Relaxed structures from a DFT study of interstitial H at the intrinsic stacking fault on (111) in Ag (Fm-3m)

They can include metastable forms, forms that only their symmetry keeps from distorting, and reference structures, such as a clean host or a free molecule. Many lattices were held, and may come from another functional. Learned potentials proposed many of the starting structures, and made any amorphous part.

A periodic cell with the fault and a point defect at one site (132 Ag and 1 H atoms), relaxed in r2SCAN:
133
Lattice="8.7106 -5.0291 0 0 10.0582 0 0 0 26.1051" pbc="T T T"
Ag 5.807 -3.353 2.357
Ag 1.452 -0.839 2.356
Ag 4.355 -0.838 2.357
Ag 7.258 -0.838 2.356
Ag 0 1.676 2.356
Ag 2.904 1.676 2.356
Ag 5.807 1.677 2.357
Ag 1.452 4.191 2.356
Ag 4.356 4.191 2.356
Ag 7.259 4.191 2.357
Ag 0 6.705 2.357
Ag 2.904 6.705 2.357
Ag 7.259 -4.191 4.728
Ag 5.806 -1.676 4.727
Ag 1.452 0.838 4.725
Ag 4.355 0.838 4.728
Ag 7.258 0.838 4.727
Ag -0.001 3.353 4.725
Ag 2.904 3.353 4.725
Ag 5.808 3.354 4.727
Ag 1.452 5.867 4.728
Ag 4.356 5.868 4.727
Ag 0 8.381 4.727
Ag 2.903 8.381 4.727
Ag 4.355 -2.515 7.098
Ag 7.258 -2.513 7.096
Ag 2.902 -0.002 7.096
Ag 5.806 0 7.101
Ag 8.709 0 7.096
Ag 1.452 2.514 7.093
Ag 4.356 2.516 7.096
Ag 7.259 2.514 7.098
Ag 2.905 5.029 7.096
Ag 5.807 5.029 7.101
Ag 1.452 7.543 7.101
Ag 0.001 10.057 7.096
Ag 5.806 -3.353 9.468
Ag 8.709 -3.354 9.462
Ag 4.356 -0.839 9.468
Ag 7.258 -0.838 9.471
Ag 2.905 1.675 9.462
Ag 5.808 1.676 9.468
Ag 1.452 4.193 9.462
Ag 4.356 4.192 9.471
Ag 7.258 4.19 9.468
Ag -0.001 6.706 9.468
Ag 2.904 6.706 9.468
Ag 1.452 9.219 9.471
Ag 2.908 -1.672 11.85
Ag 5.808 -1.683 11.85
Ag 8.681 -1.659 11.827
Ag 1.452 0.804 11.827
Ag 4.37 0.83 11.842
Ag 7.265 0.84 11.85
Ag 5.806 3.346 11.85
Ag 2.933 3.37 11.827
Ag 8.706 3.357 11.85
Ag 1.452 5.884 11.842
Ag 4.349 5.869 11.85
Ag 7.244 5.859 11.842
H 1.452 2.514 13.005
Ag 5.808 -3.347 14.232
Ag 4.35 -0.84 14.232
Ag 7.245 -0.83 14.24
Ag 5.806 1.682 14.232
Ag 8.706 1.673 14.232
Ag 4.369 4.199 14.24
Ag 7.264 4.189 14.232
Ag 2.908 6.702 14.232
Ag 1.452 9.204 14.24
Ag 8.682 -3.369 14.254
Ag 2.932 1.66 14.254
Ag 1.452 4.224 14.254
Ag 5.806 -1.676 16.613
Ag 8.709 -1.676 16.616
Ag 1.452 0.836 16.616
Ag 4.356 0.837 16.61
Ag 7.258 0.839 16.613
Ag 2.905 3.353 16.616
Ag 5.808 3.353 16.613
Ag 1.452 5.869 16.61
Ag 4.356 5.868 16.613
Ag 7.257 5.867 16.61
Ag -0.001 8.38 16.613
Ag 2.904 8.38 16.613
Ag 8.709 -5.029 18.984
Ag 4.355 -2.515 18.983
Ag 7.258 -2.516 18.984
Ag 2.905 0 18.984
Ag 5.807 0 18.98
Ag 1.452 2.514 18.986
Ag 4.356 2.513 18.984
Ag 7.259 2.514 18.983
Ag 0.001 5.03 18.984
Ag 2.903 5.03 18.984
Ag 5.807 5.029 18.98
Ag 1.452 7.544 18.98
Ag 1.452 -0.838 21.352
Ag 4.356 -0.838 21.353
Ag 7.259 -0.838 21.352
Ag -0.001 1.676 21.354
Ag 2.904 1.676 21.354
Ag 5.808 1.676 21.353
Ag 1.452 4.191 21.354
Ag 4.355 4.191 21.352
Ag 7.258 4.191 21.353
Ag 0 6.706 21.353
Ag 2.903 6.706 21.353
Ag 5.806 6.705 21.353
Ag 7.259 -4.191 23.723
Ag 2.903 -1.676 23.722
Ag 5.807 -1.676 23.722
Ag 1.452 0.838 23.723
Ag 4.355 0.838 23.723
Ag 7.259 0.838 23.722
Ag 0 3.353 23.723
Ag 2.904 3.353 23.723
Ag 5.807 3.353 23.722
Ag 1.452 5.867 23.723
Ag 4.355 5.867 23.722
Ag 0 8.382 23.722
Ag 4.355 -2.515 26.092
Ag 7.259 -2.515 26.092
Ag 0 0 26.092
Ag 2.903 0 26.092
Ag 5.807 0 26.092
Ag 1.452 2.514 26.092
Ag 4.355 2.515 26.092
Ag 7.259 2.514 26.092
Ag 0 5.029 26.092
Ag 2.903 5.029 26.092
Ag 5.807 5.029 26.092
Ag 1.452 7.543 26.092

A periodic cell with the fault and a point defect at one site (132 Ag and 1 H atoms), relaxed in r2SCAN:
133
Lattice="8.7106 -5.0291 0 0 10.0582 0 0 0 26.1051" pbc="T T T"
Ag 5.806 -3.353 2.36
Ag 1.452 -0.839 2.358
Ag 4.355 -0.839 2.359
Ag 7.259 -0.837 2.359
Ag -0.001 1.678 2.358
Ag 2.903 1.677 2.36
Ag 5.806 1.677 2.359
Ag 1.451 4.192 2.359
Ag 4.354 4.19 2.359
Ag 7.257 4.19 2.358
Ag -0.001 6.705 2.36
Ag 2.904 6.706 2.359
Ag 7.259 -4.191 4.727
Ag 2.903 -1.676 4.729
Ag 5.806 -1.676 4.73
Ag 1.451 0.838 4.727
Ag 4.355 0.838 4.73
Ag 7.258 0.838 4.73
Ag -0.001 3.353 4.729
Ag 2.903 3.353 4.73
Ag 5.807 3.353 4.729
Ag 1.452 5.867 4.73
Ag 4.354 5.867 4.73
Ag -0.001 8.382 4.727
Ag 4.353 -2.513 7.1
Ag 7.257 -2.515 7.099
Ag -0.001 0 7.097
Ag 2.903 0.001 7.099
Ag 5.807 0 7.102
Ag 1.452 2.514 7.099
Ag 4.357 2.516 7.1
Ag 7.259 2.514 7.099
Ag -0.001 5.027 7.1
Ag 2.903 5.029 7.102
Ag 5.806 5.03 7.099
Ag 1.451 7.543 7.099
Ag 5.804 -3.351 9.469
Ag 1.452 -0.839 9.466
Ag 4.353 -0.837 9.472
Ag 7.258 -0.84 9.472
Ag -0.001 1.678 9.466
Ag 2.905 1.678 9.469
Ag 5.808 1.677 9.472
Ag 1.452 4.189 9.472
Ag 4.356 4.192 9.472
Ag 7.257 4.191 9.466
Ag -0.001 6.703 9.469
Ag 2.901 6.706 9.472
Ag 7.257 -4.19 11.837
Ag 2.903 -1.676 11.847
Ag 5.805 -1.676 11.844
Ag 1.453 0.839 11.837
Ag 4.356 0.839 11.844
Ag 7.258 0.837 11.844
Ag -0.001 3.353 11.847
Ag 2.904 3.354 11.844
Ag 5.806 3.353 11.847
Ag 1.451 5.866 11.844
Ag 4.354 5.868 11.844
Ag -0.001 8.38 11.837
Ag 5.793 -3.345 14.22
Ag 1.482 -0.856 14.207
Ag 4.354 -0.832 14.229
Ag 7.253 -0.841 14.229
Ag -0.001 1.712 14.207
Ag 2.916 1.684 14.22
Ag 5.812 1.674 14.229
Ag 1.456 4.188 14.229
Ag 4.355 4.197 14.229
Ag 7.228 4.173 14.207
Ag -0.001 6.69 14.22
Ag 2.898 6.703 14.229
H -0.001 0 15.396
Ag 7.232 -4.176 16.63
Ag 2.918 -1.685 16.614
Ag 5.813 -1.675 16.606
Ag 4.353 0.832 16.606
Ag 7.254 0.844 16.606
Ag 1.478 0.853 16.63
Ag 5.791 3.344 16.614
Ag -0.001 3.371 16.614
Ag 2.896 3.354 16.606
Ag 1.456 5.873 16.606
Ag 4.357 5.861 16.606
Ag -0.001 8.352 16.63
Ag 4.36 -2.518 18.985
Ag 7.262 -2.514 18.983
Ag -0.001 0 19.001
Ag 2.902 -0.003 18.983
Ag 5.807 0 18.981
Ag 1.448 2.515 18.983
Ag 4.349 2.512 18.985
Ag 7.256 2.518 18.983
Ag -0.001 5.035 18.985
Ag 2.903 5.029 18.981
Ag 5.808 5.026 18.983
Ag 1.454 7.547 18.983
Ag 5.808 -3.353 21.356
Ag 1.453 -0.839 21.363
Ag 4.355 -0.837 21.351
Ag 7.258 -0.838 21.351
Ag -0.001 1.679 21.363
Ag 2.902 1.676 21.356
Ag 5.807 1.676 21.351
Ag 1.452 4.191 21.351
Ag 4.355 4.192 21.351
Ag 7.256 4.19 21.363
Ag -0.001 6.707 21.356
Ag 2.902 6.705 21.351
Ag 7.258 -4.191 23.729
Ag 2.905 -1.677 23.726
Ag 5.807 -1.676 23.722
Ag 1.452 0.839 23.729
Ag 4.355 0.838 23.722
Ag 7.258 0.838 23.722
Ag -0.001 3.355 23.726
Ag 2.903 3.354 23.722
Ag 5.805 3.352 23.726
Ag 1.452 5.867 23.722
Ag 4.354 5.867 23.722
Ag -0.001 8.381 23.729
Ag 4.356 -2.515 26.093
Ag 7.258 -2.514 26.095
Ag -0.001 0 26.097
Ag 2.904 0 26.095
Ag 5.807 0 26.093
Ag 1.452 2.515 26.095
Ag 4.354 2.514 26.093
Ag 7.258 2.514 26.095
Ag -0.001 5.03 26.093
Ag 2.903 5.029 26.093
Ag 5.806 5.029 26.095
Ag 1.452 7.543 26.095

A periodic cell with the fault and a point defect at one site (132 Ag and 1 H atoms), relaxed in r2SCAN:
133
Lattice="8.7106 -5.0291 0 0 10.0582 0 0 0 26.1051" pbc="T T T"
Ag 5.806 -3.352 2.357
Ag 1.451 -0.837 2.353
Ag 4.355 -0.838 2.356
Ag 7.258 -0.838 2.357
Ag 0 1.676 2.353
Ag 2.903 1.676 2.353
Ag 5.807 1.677 2.357
Ag 1.451 4.191 2.356
Ag 4.355 4.191 2.357
Ag 7.258 4.191 2.356
Ag 0 6.705 2.357
Ag 2.903 6.705 2.357
Ag 7.259 -4.19 4.723
Ag 5.806 -1.676 4.728
Ag 8.709 -1.677 4.723
Ag 1.451 0.838 4.721
Ag 4.355 0.839 4.723
Ag 7.258 0.838 4.728
Ag 2.904 3.352 4.723
Ag 5.808 3.354 4.728
Ag 1.451 5.866 4.728
Ag 4.355 5.867 4.728
Ag 0.001 8.381 4.723
Ag 2.902 8.381 4.723
Ag 4.351 -2.513 7.095
Ag 7.258 -2.514 7.094
Ag -0.001 0 7.09
Ag 2.904 0 7.09
Ag 5.804 0.003 7.095
Ag 8.71 -0.004 7.095
Ag 1.451 2.515 7.09
Ag 4.356 2.515 7.094
Ag 7.262 2.516 7.095
Ag 2.904 5.026 7.095
Ag 5.81 5.032 7.095
Ag 1.451 7.543 7.094
Ag 5.801 -3.348 9.463
Ag 8.702 -3.348 9.455
Ag 4.352 -0.836 9.47
Ag 7.252 -0.835 9.463
Ag 2.911 1.681 9.455
Ag 5.813 1.681 9.463
Ag 1.451 4.188 9.47
Ag 4.362 4.194 9.463
Ag 7.261 4.193 9.47
Ag 0 6.698 9.463
Ag 2.902 6.698 9.463
Ag 1.451 9.211 9.455
Ag 1.451 0.838 11.743
Ag 5.808 -1.677 11.847
Ag 8.704 -1.663 11.838
Ag 4.369 0.837 11.838
Ag 7.258 0.838 11.844
Ag 8.702 3.341 11.838
Ag 2.91 3.366 11.838
Ag 5.806 3.352 11.847
Ag 1.451 5.869 11.847
Ag 4.355 5.867 11.844
Ag 7.244 5.867 11.838
Ag 2.911 8.37 11.838
H 1.451 0.838 13.613
Ag 4.366 -0.844 14.235
Ag 7.256 -0.827 14.234
Ag 5.817 1.673 14.234
Ag 8.702 1.669 14.234
Ag 1.451 4.204 14.235
Ag 4.357 4.202 14.234
Ag 7.248 4.185 14.235
Ag 2.911 6.699 14.234
Ag 5.797 6.702 14.234
Ag 8.635 -3.309 14.26
Ag 2.978 1.72 14.26
Ag 1.451 9.133 14.26
Ag 2.91 -1.677 16.621
Ag 5.812 -1.679 16.618
Ag 1.451 0.838 16.629
Ag 4.359 0.833 16.621
Ag 7.258 0.838 16.62
Ag 5.802 3.35 16.618
Ag 0.002 3.359 16.621
Ag 2.901 3.359 16.621
Ag 8.704 3.352 16.621
Ag 1.451 5.873 16.618
Ag 4.355 5.867 16.62
Ag 7.254 5.862 16.621
Ag 4.357 -2.515 18.987
Ag 7.259 -2.515 18.989
Ag 2.905 -0.001 18.991
Ag 5.809 -0.001 18.987
Ag 1.451 2.517 18.991
Ag 4.354 2.514 18.989
Ag 7.257 2.514 18.987
Ag -0.001 5.031 18.987
Ag 2.903 5.031 18.987
Ag 5.805 5.028 18.987
Ag 8.708 5.028 18.991
Ag 1.451 7.545 18.989
Ag 5.806 -3.353 21.356
Ag 1.451 -0.837 21.358
Ag 4.355 -0.838 21.358
Ag 7.258 -0.837 21.356
Ag 0 1.676 21.358
Ag 2.903 1.676 21.358
Ag 5.807 1.677 21.356
Ag 1.451 4.191 21.358
Ag 4.355 4.192 21.356
Ag 7.258 4.191 21.358
Ag -0.001 6.705 21.356
Ag 2.903 6.705 21.356
Ag 7.258 -4.19 23.725
Ag 2.903 -1.677 23.725
Ag 5.807 -1.676 23.724
Ag 8.709 -1.676 23.725
Ag 1.451 0.838 23.728
Ag 4.355 0.839 23.725
Ag 7.258 0.838 23.725
Ag 2.904 3.353 23.725
Ag 5.807 3.353 23.724
Ag 1.451 5.867 23.724
Ag 4.355 5.867 23.725
Ag 0 8.381 23.725
Ag 4.355 -2.514 26.093
Ag 7.258 -2.514 26.094
Ag 2.904 -0.001 26.092
Ag 5.807 0 26.093
Ag 1.451 2.516 26.092
Ag 4.355 2.515 26.094
Ag 7.258 2.515 26.093
Ag 0 5.03 26.093
Ag 2.903 5.03 26.093
Ag 5.807 5.029 26.093
Ag 8.709 5.029 26.092
Ag 1.451 7.544 26.094

A periodic cell with the fault and a point defect at one site (132 Ag and 1 H atoms), relaxed in r2SCAN:
133
Lattice="8.7106 -5.0291 0 0 10.0582 0 0 0 26.1051" pbc="T T T"
Ag 5.806 -3.353 2.359
Ag 8.71 -3.352 2.36
Ag 1.451 -0.838 2.36
Ag 4.355 -0.838 2.36
Ag 7.259 -0.838 2.359
Ag 2.903 1.677 2.362
Ag 5.807 1.677 2.36
Ag 1.451 4.191 2.36
Ag 4.355 4.191 2.36
Ag 7.258 4.191 2.359
Ag -0.001 6.706 2.359
Ag 2.903 6.706 2.359
Ag 7.258 -4.191 4.73
Ag 2.903 -1.676 4.731
Ag 5.807 -1.676 4.73
Ag 8.71 -1.676 4.731
Ag 1.45 0.838 4.729
Ag 4.356 0.838 4.729
Ag 7.258 0.838 4.73
Ag 2.903 3.354 4.729
Ag 5.807 3.353 4.731
Ag 8.71 3.353 4.73
Ag 1.451 5.868 4.73
Ag 4.354 5.868 4.73
Ag 4.355 -2.515 7.101
Ag 7.258 -2.514 7.101
Ag -0.001 0 7.101
Ag 2.903 0 7.098
Ag 5.806 0 7.101
Ag 8.709 0 7.101
Ag 1.451 2.515 7.098
Ag 4.355 2.515 7.098
Ag 7.259 2.515 7.101
Ag 2.903 5.029 7.101
Ag 5.807 5.03 7.101
Ag 1.451 7.543 7.101
Ag 5.806 -3.353 9.472
Ag 8.71 -3.352 9.47
Ag 1.452 -0.839 9.47
Ag 4.354 -0.839 9.47
Ag 7.258 -0.838 9.472
Ag 2.903 1.677 9.467
Ag 5.807 1.677 9.47
Ag 1.45 4.191 9.47
Ag 4.356 4.191 9.47
Ag 7.259 4.192 9.472
Ag -0.001 6.706 9.472
Ag 2.903 6.705 9.472
Ag 7.258 -4.189 11.846
Ag 2.903 -1.676 11.846
Ag 5.805 -1.677 11.846
Ag 1.45 0.837 11.84
Ag 4.356 0.837 11.84
Ag 7.258 0.84 11.846
Ag 0 3.353 11.846
Ag 2.903 3.355 11.84
Ag 5.806 3.353 11.846
Ag 1.45 5.867 11.846
Ag 4.356 5.867 11.846
Ag 0.001 8.381 11.846
Ag 5.806 -3.353 14.224
Ag 1.453 -0.838 14.224
Ag 4.352 -0.838 14.224
Ag 7.256 -0.837 14.221
Ag 0 1.679 14.224
Ag 2.903 1.677 14.208
Ag 5.806 1.679 14.224
Ag 1.45 4.189 14.224
Ag 4.356 4.189 14.224
Ag 7.26 4.192 14.221
Ag -0.001 6.706 14.224
Ag 2.903 6.703 14.221
Ag 7.259 -4.186 16.603
Ag 5.802 -1.678 16.603
Ag 8.696 -1.668 16.599
Ag 1.424 0.823 16.581
Ag 4.382 0.823 16.581
Ag 7.257 0.844 16.603
Ag 2.903 3.385 16.581
Ag 5.82 3.361 16.599
Ag 1.447 5.864 16.603
Ag 4.359 5.864 16.603
Ag 0.004 8.38 16.603
Ag 2.903 8.366 16.599
H 2.903 1.677 17.785
Ag 4.359 -2.511 18.978
Ag 7.259 -2.52 18.978
Ag 2.903 -0.031 19.004
Ag 5.82 -0.008 18.984
Ag 1.424 2.531 19.004
Ag 4.382 2.531 19.004
Ag 7.258 2.509 18.978
Ag 0.005 5.032 18.978
Ag 2.903 5.045 18.984
Ag 5.801 5.032 18.978
Ag 8.697 5.022 18.984
Ag 1.446 7.547 18.978
Ag 5.806 -3.353 21.353
Ag 1.448 -0.836 21.355
Ag 4.358 -0.836 21.355
Ag 7.263 -0.841 21.356
Ag 0 1.673 21.355
Ag 2.903 1.677 21.372
Ag 5.806 1.673 21.355
Ag 1.455 4.193 21.355
Ag 4.351 4.193 21.355
Ag 7.254 4.188 21.356
Ag -0.001 6.706 21.353
Ag 2.903 6.711 21.356
Ag 7.257 -4.191 23.722
Ag 2.903 -1.674 23.726
Ag 5.807 -1.677 23.722
Ag 1.449 0.837 23.732
Ag 4.357 0.837 23.732
Ag 7.259 0.838 23.722
Ag 0.001 3.352 23.726
Ag 2.903 3.356 23.732
Ag 5.805 3.352 23.726
Ag 8.71 3.352 23.722
Ag 1.451 5.868 23.722
Ag 4.355 5.868 23.722
Ag 4.355 -2.514 26.093
Ag 7.258 -2.515 26.093
Ag 2.903 0 26.098
Ag 5.808 -0.001 26.096
Ag 1.451 2.515 26.098
Ag 4.355 2.515 26.098
Ag 7.258 2.514 26.093
Ag 0 5.03 26.093
Ag 2.903 5.031 26.096
Ag 5.806 5.03 26.093
Ag 8.708 5.028 26.096
Ag 1.451 7.544 26.093

A periodic cell with the fault and a point defect at one site (132 Ag and 1 H atoms), relaxed in r2SCAN:
133
Lattice="8.7106 -5.0291 0 0 10.0582 0 0 0 26.1051" pbc="T T T"
H 1.452 0.838 1.156
Ag 8.683 -3.337 2.384
Ag 4.369 -0.846 2.367
Ag 7.264 -0.837 2.361
Ag 2.931 1.692 2.384
Ag 5.807 1.671 2.361
Ag 8.707 1.679 2.361
Ag 1.452 4.206 2.367
Ag 4.351 4.193 2.361
Ag 7.246 4.183 2.367
Ag 2.908 6.708 2.361
Ag 5.808 6.7 2.361
Ag 1.452 9.188 2.384
Ag 2.906 -1.675 4.738
Ag 5.811 -1.679 4.74
Ag 4.355 0.835 4.738
Ag 7.259 0.838 4.736
Ag 0.003 3.353 4.738
Ag 2.901 3.353 4.738
Ag 5.803 3.35 4.74
Ag 8.708 3.354 4.738
Ag 1.452 5.872 4.74
Ag 4.356 5.867 4.736
Ag 7.26 5.864 4.738
Ag 1.452 0.838 4.752
Ag 4.355 -2.515 7.107
Ag 7.26 -2.516 7.111
Ag 2.905 -0.001 7.115
Ag 5.808 0 7.107
Ag 1.452 2.516 7.115
Ag 4.354 2.513 7.111
Ag 7.259 2.514 7.107
Ag 0 5.029 7.107
Ag 2.904 5.029 7.107
Ag 5.807 5.029 7.107
Ag 8.709 5.028 7.115
Ag 1.452 7.545 7.111
Ag 5.807 -3.353 9.478
Ag 1.452 -0.839 9.483
Ag 4.357 -0.839 9.481
Ag 7.259 -0.838 9.478
Ag 0 1.676 9.483
Ag 2.904 1.676 9.483
Ag 5.808 1.676 9.478
Ag 1.452 4.192 9.481
Ag 4.356 4.191 9.478
Ag 7.258 4.19 9.481
Ag 0 6.705 9.478
Ag 2.904 6.705 9.478
Ag 7.259 -4.191 11.853
Ag 2.904 -1.677 11.853
Ag 5.808 -1.677 11.853
Ag 1.452 0.838 11.856
Ag 4.356 0.838 11.853
Ag 7.259 0.838 11.852
Ag 0 3.353 11.853
Ag 2.904 3.353 11.853
Ag 5.807 3.352 11.853
Ag 1.452 5.867 11.853
Ag 4.356 5.867 11.852
Ag 0 8.381 11.853
Ag 5.807 -3.353 14.231
Ag 4.356 -0.839 14.231
Ag 7.259 -0.839 14.231
Ag -0.001 1.677 14.231
Ag 2.905 1.677 14.231
Ag 5.808 1.676 14.231
Ag 1.452 4.191 14.231
Ag 4.356 4.191 14.231
Ag 7.259 4.191 14.231
Ag 0 6.705 14.231
Ag 2.903 6.705 14.231
Ag 1.452 9.218 14.231
Ag 7.259 -4.191 16.604
Ag 2.904 -1.677 16.604
Ag 5.807 -1.676 16.604
Ag 1.452 0.838 16.601
Ag 4.356 0.838 16.604
Ag 7.259 0.838 16.605
Ag 0 3.353 16.604
Ag 2.904 3.353 16.604
Ag 5.808 3.353 16.604
Ag 1.452 5.866 16.604
Ag 4.356 5.867 16.605
Ag 0 8.381 16.604
Ag 4.355 -2.515 18.976
Ag 7.258 -2.514 18.973
Ag 0 0 18.971
Ag 2.904 0 18.971
Ag 5.808 0 18.976
Ag 1.452 2.514 18.971
Ag 4.357 2.515 18.973
Ag 7.259 2.514 18.976
Ag 0 5.029 18.976
Ag 2.904 5.029 18.976
Ag 5.807 5.029 18.976
Ag 1.452 7.541 18.973
Ag 5.807 -3.353 21.347
Ag 8.709 -3.352 21.337
Ag 4.354 -0.838 21.343
Ag 7.259 -0.838 21.347
Ag 2.906 1.677 21.337
Ag 5.808 1.676 21.347
Ag 1.452 4.189 21.343
Ag 4.356 4.191 21.347
Ag 7.261 4.191 21.343
Ag 0 6.705 21.347
Ag 2.904 6.705 21.347
Ag 1.452 9.217 21.337
Ag 7.26 -4.188 23.714
Ag 5.803 -1.674 23.712
Ag 8.708 -1.679 23.714
Ag 1.452 0.838 23.697
Ag 4.355 0.841 23.714
Ag 7.259 0.838 23.717
Ag 2.906 3.35 23.714
Ag 5.811 3.355 23.712
Ag 1.452 5.862 23.712
Ag 4.356 5.867 23.717
Ag 0.003 8.38 23.714
Ag 2.901 8.38 23.714
Ag 7.245 -2.507 26.085
Ag 2.931 -0.016 26.067
Ag 5.806 0.005 26.091
Ag 8.707 -0.004 26.091
Ag 1.452 2.546 26.067
Ag 4.37 2.522 26.085
Ag 7.265 2.512 26.091
Ag 2.908 5.025 26.091
Ag 5.809 5.034 26.091
Ag 8.683 5.013 26.067
Ag 1.452 7.527 26.085
Ag 4.35 7.542 26.091

A periodic cell with the fault and a point defect at one site (132 Ag and 1 H atoms), relaxed in r2SCAN:
133
Lattice="8.7106 -5.0291 0 0 10.0582 0 0 0 26.1051" pbc="T T T"
H 2.904 1.676 0.588
Ag 5.808 -3.353 2.366
Ag 8.698 -3.354 2.372
Ag 4.363 -0.849 2.372
Ag 7.259 -0.838 2.363
Ag 5.821 1.676 2.372
Ag 1.446 4.203 2.372
Ag 4.362 4.203 2.372
Ag 7.259 4.191 2.363
Ag 0 6.706 2.366
Ag 2.904 6.706 2.363
Ag 1.445 9.209 2.372
Ag 2.904 1.676 2.462
Ag 2.904 -1.673 4.739
Ag 5.814 -1.679 4.742
Ag 7.265 0.834 4.742
Ag 0.003 3.351 4.739
Ag 5.805 3.351 4.739
Ag 8.705 3.35 4.742
Ag 1.453 5.874 4.742
Ag 4.355 5.874 4.742
Ag 7.254 5.863 4.742
Ag 1.445 0.834 4.753
Ag 4.363 0.834 4.753
Ag 2.904 3.361 4.753
Ag 4.357 -2.512 7.11
Ag 7.261 -2.517 7.11
Ag 0 -0.001 7.113
Ag 2.904 0 7.118
Ag 5.809 -0.001 7.113
Ag 1.452 2.515 7.118
Ag 4.356 2.515 7.118
Ag 7.257 2.512 7.11
Ag 0.003 5.029 7.11
Ag 2.904 5.03 7.113
Ag 5.805 5.029 7.11
Ag 1.451 7.546 7.11
Ag 5.808 -3.353 9.479
Ag 1.452 -0.838 9.484
Ag 4.357 -0.838 9.484
Ag 7.261 -0.839 9.479
Ag 0 1.676 9.484
Ag 2.904 1.676 9.486
Ag 5.808 1.676 9.484
Ag 1.453 4.192 9.484
Ag 4.355 4.192 9.484
Ag 7.258 4.19 9.479
Ag 0 6.706 9.479
Ag 2.904 6.707 9.479
Ag 7.259 -4.191 11.854
Ag 2.904 -1.676 11.854
Ag 5.808 -1.677 11.854
Ag 1.452 0.838 11.856
Ag 4.356 0.838 11.856
Ag 7.26 0.838 11.854
Ag 0 3.353 11.854
Ag 2.904 3.353 11.856
Ag 5.808 3.353 11.854
Ag 1.452 5.868 11.854
Ag 4.356 5.868 11.854
Ag 0 8.382 11.854
Ag 5.808 -3.353 14.23
Ag 1.453 -0.838 14.231
Ag 4.355 -0.838 14.231
Ag 7.259 -0.838 14.23
Ag 0 1.677 14.231
Ag 2.904 1.676 14.232
Ag 5.808 1.677 14.231
Ag 1.452 4.191 14.231
Ag 4.356 4.191 14.231
Ag 7.26 4.191 14.23
Ag 0 6.706 14.23
Ag 2.904 6.705 14.23
Ag 7.26 -4.19 16.603
Ag 2.904 -1.677 16.603
Ag 5.807 -1.676 16.603
Ag 1.452 0.838 16.602
Ag 4.356 0.838 16.602
Ag 7.259 0.839 16.603
Ag 0 3.353 16.603
Ag 2.904 3.353 16.602
Ag 5.808 3.353 16.603
Ag 1.452 5.867 16.603
Ag 4.356 5.867 16.603
Ag 0.001 8.382 16.603
Ag 7.258 -2.513 18.972
Ag 0.001 0 18.971
Ag 2.904 0 18.968
Ag 5.807 0 18.971
Ag 8.709 0.001 18.972
Ag 1.452 2.515 18.968
Ag 4.356 2.515 18.968
Ag 7.261 2.516 18.972
Ag 2.904 5.029 18.971
Ag 5.81 5.03 18.972
Ag 1.453 7.541 18.972
Ag 4.356 7.541 18.972
Ag 5.808 -3.353 21.345
Ag 8.709 -3.349 21.335
Ag 4.354 -0.841 21.335
Ag 7.255 -0.836 21.344
Ag 2.904 1.676 21.337
Ag 5.809 1.68 21.335
Ag 1.449 4.191 21.335
Ag 4.36 4.191 21.335
Ag 7.264 4.194 21.344
Ag 0 6.706 21.345
Ag 2.904 6.7 21.344
Ag 1.454 9.217 21.335
Ag 7.263 -4.186 23.713
Ag 5.801 -1.676 23.713
Ag 8.701 -1.67 23.704
Ag 1.448 0.836 23.697
Ag 4.361 0.836 23.697
Ag 7.256 0.843 23.713
Ag 2.904 3.358 23.697
Ag 5.818 3.359 23.704
Ag 1.45 5.861 23.713
Ag 4.358 5.861 23.713
Ag 0.007 8.382 23.713
Ag 2.904 8.37 23.704
Ag 7.249 -2.516 26.091
Ag 2.904 -0.087 26.058
Ag 5.816 -0.005 26.088
Ag 8.707 0.01 26.091
Ag 7.27 2.513 26.091
Ag 1.376 2.558 26.058
Ag 4.432 2.558 26.058
Ag 2.904 5.039 26.088
Ag 5.811 5.039 26.091
Ag 8.702 5.024 26.088
Ag 1.445 7.535 26.091
Ag 4.363 7.535 26.091
